Relaxed structures: P4/mmm SrNb4O6(001) on Fd-3m C(110)

3 cells of SrNb4O6(001) on 6 of C(110), with [100] along [1-1-2]; the film is strained by +4.7% and −1.3% in the plane and −0.7% along its normal. The learned potential PET-MAD placed the film on the substrate, for up to three pairs of terminations. DFT then relaxed up to 6 Å on each side of the interface, with the rest of the substrate held and the rest of the film rigid, and the same atoms of each slab alone.

The slab of Fd-3m C(110) alone (132 C and 12 H atoms), relaxed in r2SCAN+rVV10:
144
Lattice="2.5165 3.5588 0 -10.0658 7.1176 0 0 0 26.88" pbc="T T F"
H -0.001 1.197 6.793
H -3.775 3.25 6.793
H -1.259 3.25 6.793
H 1.258 3.25 6.793
H -5.034 4.755 6.793
H -2.518 4.755 6.793
H -0.001 4.755 6.793
H -8.808 6.809 6.793
H -6.292 6.809 6.793
H -3.775 6.809 6.793
H -7.551 8.314 6.793
H -5.034 8.314 6.793
C -2.517 1.797 7.704
C 0 1.797 7.704
C -1.258 2.65 7.705
C 1.258 2.65 7.705
C -7.55 5.356 7.704
C -5.033 5.356 7.704
C -2.517 5.356 7.704
C -6.291 6.209 7.705
C -3.775 6.209 7.705
C -1.258 6.209 7.705
C -7.55 8.915 7.704
C -6.291 9.768 7.705
C 0 0.886 8.933
C -3.775 3.561 8.933
C -1.259 3.561 8.933
C 1.258 3.561 8.933
C -5.033 4.444 8.933
C -2.517 4.444 8.933
C 0 4.444 8.933
C -8.808 7.12 8.933
C -6.292 7.12 8.933
C -3.775 7.12 8.933
C -7.55 8.003 8.933
C -5.033 8.003 8.933
C 0 1.778 10.189
C -1.259 2.669 10.189
C 1.258 2.669 10.189
C -5.033 5.337 10.189
C -2.516 5.337 10.189
C 0 5.337 10.189
C -6.292 6.227 10.189
C -3.775 6.227 10.189
C -1.259 6.227 10.189
C -7.549 8.896 10.189
C -5.033 8.896 10.189
C -6.292 9.786 10.189
C 0 0.89 11.443
C -3.775 3.559 11.443
C -1.258 3.559 11.443
C 1.258 3.559 11.443
C -5.033 4.449 11.443
C -2.517 4.449 11.443
C 0 4.449 11.443
C -8.808 7.118 11.443
C -6.291 7.118 11.443
C -3.775 7.118 11.443
C -7.549 8.007 11.443
C -5.033 8.007 11.443
C -2.516 1.779 12.702
C 0 1.779 12.702
C -3.775 2.669 12.702
C -1.258 2.669 12.702
C 1.258 2.669 12.702
C -7.549 5.338 12.702
C -5.033 5.338 12.702
C -2.517 5.338 12.702
C -8.808 6.228 12.702
C -6.291 6.228 12.702
C -3.775 6.228 12.702
C -7.549 8.897 12.702
C 0 0.89 13.96
C -3.775 3.559 13.96
C -1.258 3.559 13.96
C 1.258 3.559 13.96
C -5.033 4.449 13.96
C -2.517 4.449 13.96
C 0 4.449 13.96
C -8.808 7.118 13.96
C -6.291 7.118 13.96
C -3.775 7.118 13.96
C -7.549 8.007 13.96
C -5.033 8.007 13.96
C -2.516 1.779 15.218
C 0 1.779 15.218
C -3.775 2.669 15.218
C -1.258 2.669 15.218
C 1.258 2.669 15.218
C -7.549 5.338 15.218
C -5.033 5.338 15.218
C -2.517 5.338 15.218
C -8.808 6.228 15.218
C -6.291 6.228 15.218
C -3.775 6.228 15.218
C -7.549 8.897 15.218
C 0 0.89 16.476
C -3.775 3.559 16.476
C -1.258 3.559 16.476
C 1.258 3.559 16.476
C -5.033 4.449 16.476
C -2.517 4.449 16.476
C 0 4.449 16.476
C -8.808 7.118 16.476
C -6.291 7.118 16.476
C -3.775 7.118 16.476
C -7.549 8.007 16.476
C -5.033 8.007 16.476
C -2.513 1.782 17.729
C -0.001 1.783 17.73
C -1.257 2.666 17.729
C 1.259 2.663 17.727
C -7.544 5.341 17.728
C -5.034 5.341 17.73
C -2.517 5.341 17.731
C -6.289 6.226 17.728
C -3.776 6.224 17.729
C -1.256 6.22 17.726
C -7.547 8.899 17.732
C -6.287 9.779 17.727
C 0.002 0.85 19.019
C -3.77 3.588 19.02
C -1.254 3.592 19.02
C 1.26 3.59 19.021
C -5.029 4.408 19.019
C -2.513 4.411 19.023
C 0.003 4.412 19.02
C -8.805 7.148 19.02
C -6.287 7.147 19.023
C -3.773 7.149 19.024
C -7.546 7.966 19.022
C -5.032 7.97 19.019
C -2.514 1.884 20.073
C 0.001 1.882 20.071
C -1.256 2.561 20.072
C 1.26 2.56 20.074
C -7.547 5.438 20.075
C -5.032 5.438 20.074
C -2.517 5.441 20.076
C -6.289 6.116 20.076
C -3.775 6.119 20.077
C -1.258 6.117 20.074
C -7.549 8.997 20.074
C -6.29 9.674 20.071

The strained slab of P4/mmm SrNb4O6(001) alone (24 Nb, 36 O and 6 Sr atoms), relaxed in r2SCAN+rVV10:
66
Lattice="2.5165 3.5588 0 -10.0658 7.1176 0 0 0 28" pbc="T T F"
O -1.209 1.411 6.979
O -4.564 3.784 6.979
O -1.627 4.378 6.967
O -7.919 6.157 6.979
O -4.983 6.75 6.967
O -8.338 9.123 6.967
Nb 0.052 3.194 7.08
Nb -3.303 5.566 7.08
Nb -6.658 7.939 7.08
Nb -1.208 1.411 8.968
Nb -4.564 3.784 8.968
Nb -1.628 4.378 9.009
Nb -7.919 6.156 8.969
Nb -4.983 6.751 9.009
Nb -8.338 9.124 9.009
O -2.885 2.599 9.127
O -6.241 4.971 9.127
O -9.596 7.343 9.127
O -1.626 4.379 11.148
O -4.982 6.752 11.148
O -8.337 9.124 11.148
O -1.208 1.411 11.154
Nb 0.049 3.19 11.165
O -4.563 3.784 11.154
Nb -3.306 5.563 11.165
O -7.919 6.157 11.154
Nb -6.661 7.935 11.165
O -2.887 2.6 13.175
O -6.242 4.972 13.175
O -9.597 7.345 13.175
Nb -1.209 1.416 13.251
Nb -4.564 3.788 13.251
Nb -1.624 4.379 13.251
Nb -7.92 6.161 13.251
Nb -4.979 6.752 13.251
Nb -8.334 9.124 13.251
Nb 0.05 3.192 15.182
Nb -3.305 5.564 15.182
Nb -6.661 7.937 15.182
O -1.207 1.413 15.367
O -4.563 3.786 15.367
O -1.625 4.38 15.365
O -7.918 6.158 15.367
O -4.98 6.752 15.365
O -8.336 9.125 15.365
Sr -2.819 2.691 17.037
Sr -6.174 5.064 17.037
Sr -9.53 7.436 17.037
O -0.022 3.099 17.288
O -3.378 5.472 17.288
O -6.733 7.844 17.288
O -1.22 1.413 19.167
Nb 0.134 3.322 19.197
O -4.575 3.786 19.167
O -1.541 4.515 19.215
Nb -3.222 5.695 19.197
O -7.931 6.158 19.167
O -4.897 6.888 19.215
Nb -6.577 8.067 19.197
O -8.252 9.26 19.215
Sr -2.691 2.882 20.775
Sr -6.046 5.255 20.775
Sr -9.401 7.627 20.775
O -0.132 2.947 21.088
O -3.487 5.319 21.088
O -6.843 7.692 21.088

The interface (132 C, 12 H, 24 Nb, 36 O and 6 Sr atoms), relaxed in r2SCAN+rVV10:
210
Lattice="2.5165 3.5588 0 -10.0658 7.1176 0 0 0 44.8" pbc="T T F"
H -0.001 1.197 7.239
H -3.775 3.25 7.239
H -1.259 3.25 7.239
H 1.258 3.25 7.239
H -5.034 4.755 7.239
H -2.518 4.755 7.239
H -0.001 4.755 7.239
H -8.808 6.809 7.239
H -6.292 6.809 7.239
H -3.775 6.809 7.239
H -7.551 8.314 7.239
H -5.034 8.314 7.239
C -2.517 1.797 8.15
C 0 1.797 8.15
C -1.258 2.65 8.151
C 1.258 2.65 8.151
C -7.55 5.356 8.15
C -5.033 5.356 8.15
C -2.517 5.356 8.15
C -6.291 6.209 8.151
C -3.775 6.209 8.151
C -1.258 6.209 8.151
C -7.55 8.915 8.15
C -6.291 9.768 8.151
C 0 0.886 9.379
C -3.775 3.561 9.379
C -1.259 3.561 9.379
C 1.258 3.561 9.379
C -5.033 4.444 9.379
C -2.517 4.444 9.379
C 0 4.444 9.379
C -8.808 7.12 9.379
C -6.292 7.12 9.379
C -3.775 7.12 9.379
C -7.55 8.003 9.379
C -5.033 8.003 9.379
C 0 1.778 10.635
C -1.259 2.669 10.635
C 1.258 2.669 10.635
C -5.033 5.337 10.635
C -2.516 5.337 10.635
C 0 5.337 10.635
C -6.292 6.227 10.635
C -3.775 6.227 10.635
C -1.259 6.227 10.635
C -7.549 8.896 10.635
C -5.033 8.896 10.635
C -6.292 9.786 10.635
C 0 0.89 11.889
C -3.775 3.559 11.889
C -1.258 3.559 11.889
C 1.258 3.559 11.889
C -5.033 4.449 11.889
C -2.517 4.449 11.889
C 0 4.449 11.889
C -8.808 7.118 11.889
C -6.291 7.118 11.889
C -3.775 7.118 11.889
C -7.549 8.007 11.889
C -5.033 8.007 11.889
C -2.516 1.779 13.148
C 0 1.779 13.148
C -3.775 2.669 13.148
C -1.258 2.669 13.148
C 1.258 2.669 13.148
C -7.549 5.338 13.148
C -5.033 5.338 13.148
C -2.517 5.338 13.148
C -8.808 6.228 13.148
C -6.291 6.228 13.148
C -3.775 6.228 13.148
C -7.549 8.897 13.148
C 0 0.89 14.406
C -3.775 3.559 14.406
C -1.258 3.559 14.406
C 1.258 3.559 14.406
C -5.033 4.449 14.406
C -2.517 4.449 14.406
C 0 4.449 14.406
C -8.808 7.118 14.406
C -6.291 7.118 14.406
C -3.775 7.118 14.406
C -7.549 8.007 14.406
C -5.033 8.007 14.406
C -2.516 1.779 15.664
C 0 1.779 15.664
C -3.775 2.669 15.664
C -1.258 2.669 15.664
C 1.258 2.669 15.664
C -7.549 5.338 15.664
C -5.033 5.338 15.664
C -2.517 5.338 15.664
C -8.808 6.228 15.664
C -6.291 6.228 15.664
C -3.775 6.228 15.664
C -7.549 8.897 15.664
C 0 0.89 16.922
C -3.775 3.559 16.922
C -1.258 3.559 16.922
C 1.258 3.559 16.922
C -5.033 4.449 16.922
C -2.517 4.449 16.922
C 0 4.449 16.922
C -8.808 7.118 16.922
C -6.291 7.118 16.922
C -3.775 7.118 16.922
C -7.549 8.007 16.922
C -5.033 8.007 16.922
C -2.517 1.781 18.183
C 0 1.78 18.184
C -1.258 2.663 18.181
C 1.258 2.664 18.174
C -7.552 5.343 18.175
C -5.032 5.346 18.179
C -2.513 5.34 18.179
C -6.292 6.227 18.179
C -3.772 6.227 18.174
C -1.258 6.226 18.178
C -7.552 8.895 18.18
C -6.294 9.78 18.172
C -5.037 7.988 19.45
C 0.005 0.868 19.465
C -3.777 3.597 19.466
C -1.257 3.576 19.459
C 1.261 3.595 19.469
C -5.039 4.424 19.466
C -2.513 4.418 19.454
C -0.002 4.417 19.469
C -8.809 7.147 19.458
C -6.29 7.146 19.456
C -3.778 7.147 19.451
C -7.549 7.977 19.456
C 1.262 2.545 20.491
C -3.773 6.134 20.549
C -1.263 6.118 20.523
C -6.289 9.675 20.517
C -2.517 1.874 20.585
C 0.007 1.86 20.619
C -1.26 2.581 20.583
C -7.558 5.435 20.58
C -5.037 5.445 20.559
C -2.511 5.425 20.572
C -6.288 6.156 20.594
C -7.552 8.969 20.608
Sr -4.687 7.386 22.716
Sr -1.59 4.28 22.944
Sr -8.726 8.419 23.14
O -2.553 6.446 23.507
O 0.88 3.824 23.579
O -6.27 9.041 23.595
O -0.861 5.356 25.315
Nb -2.477 6.867 25.308
O -4.208 7.847 25.28
O -0.53 2.343 25.436
Nb 0.864 4.413 25.354
Nb -5.878 9.258 25.407
O -3.841 4.743 25.481
O -7.31 7.212 25.489
O -7.541 10.232 25.714
O -2.637 6.449 27.227
Sr -2.028 3.859 27.307
O 0.612 4.068 27.263
Sr -5.373 6.202 27.317
O -5.898 8.727 27.275
Sr -8.783 8.578 27.361
O -0.462 2.428 29.154
O -3.817 4.8 29.154
O -0.884 5.397 29.158
O -7.172 7.173 29.154
O -4.239 7.769 29.158
O -7.594 10.142 29.158
Nb 0.793 4.208 29.34
Nb -2.562 6.58 29.34
Nb -5.918 8.953 29.34
Nb -0.466 2.432 31.27
O -2.144 3.616 31.35
Nb -3.821 4.805 31.27
Nb -0.88 5.393 31.271
O -5.5 5.988 31.35
Nb -7.176 7.177 31.27
Nb -4.235 7.766 31.271
O -8.855 8.361 31.35
Nb -7.59 10.139 31.271
O -0.464 2.429 33.386
Nb 0.795 4.208 33.389
O -3.819 4.801 33.386
O -0.883 5.394 33.387
Nb -2.56 6.581 33.389
O -7.174 7.174 33.386
O -4.239 7.766 33.387
Nb -5.915 8.954 33.389
O -7.594 10.139 33.387
O -2.141 3.614 35.416
O -5.496 5.986 35.416
O -8.852 8.359 35.416
Nb -0.47 2.421 35.585
Nb -3.825 4.794 35.585
Nb -0.878 5.391 35.559
Nb -7.18 7.166 35.585
Nb -4.233 7.764 35.559
Nb -7.589 10.136 35.559
Nb 0.801 4.218 37.472
Nb -2.555 6.591 37.472
Nb -5.91 8.963 37.472
O -0.464 2.421 37.583
O -3.819 4.794 37.583
O -0.885 5.393 37.611
O -7.175 7.167 37.583
O -4.24 7.765 37.611
O -7.595 10.138 37.611

The strained slab of P4/mmm SrNb4O6(001) alone (24 Nb, 36 O and 6 Sr atoms), relaxed in r2SCAN+rVV10:
66
Lattice="2.5165 3.5588 0 -10.0658 7.1176 0 0 0 28" pbc="T T F"
O 0.607 3.974 6.93
O -2.745 6.35 6.928
O -6.102 8.724 6.927
Sr -1.969 3.895 7.238
Sr -5.322 6.266 7.238
Sr -8.675 8.637 7.237
O -0.491 2.421 8.837
Nb 0.88 4.359 8.805
O -3.845 4.796 8.837
O -0.798 5.54 8.771
Nb -2.479 6.729 8.806
O -7.2 7.169 8.838
O -4.156 7.914 8.772
Nb -5.833 9.1 8.806
O -7.513 10.288 8.772
O 0.709 4.118 10.704
O -2.643 6.495 10.706
O -5.999 8.869 10.706
Sr -2.099 3.698 11
Sr -5.453 6.071 10.999
Sr -8.807 8.442 11
O -0.477 2.428 12.632
O -3.832 4.801 12.632
O -0.899 5.398 12.636
O -7.187 7.173 12.632
O -4.254 7.77 12.636
O -7.609 10.143 12.636
Nb 0.778 4.208 12.818
Nb -2.577 6.581 12.818
Nb -5.933 8.954 12.818
Nb -0.481 2.433 14.748
Nb -3.836 4.805 14.748
Nb -0.895 5.394 14.749
Nb -7.191 7.178 14.748
Nb -4.25 7.767 14.749
Nb -7.605 10.139 14.749
O -2.159 3.616 14.828
O -5.514 5.989 14.828
O -8.87 8.361 14.828
O -0.479 2.429 16.865
Nb 0.78 4.209 16.867
O -3.834 4.802 16.865
O -0.898 5.394 16.865
Nb -2.575 6.582 16.867
O -7.189 7.174 16.865
O -4.254 7.767 16.865
Nb -5.93 8.954 16.867
O -7.609 10.14 16.865
O -2.156 3.614 18.895
O -5.511 5.987 18.895
O -8.867 8.359 18.895
Nb -0.893 5.392 19.037
Nb -4.248 7.764 19.037
Nb -7.604 10.137 19.037
Nb -0.485 2.422 19.063
Nb -3.84 4.794 19.063
Nb -7.195 7.167 19.063
Nb 0.786 4.219 20.95
Nb -2.57 6.592 20.95
Nb -5.925 8.964 20.95
O -0.479 2.422 21.061
O -3.834 4.795 21.061
O -0.9 5.393 21.089
O -7.19 7.167 21.061
O -4.255 7.766 21.089
O -7.61 10.138 21.089
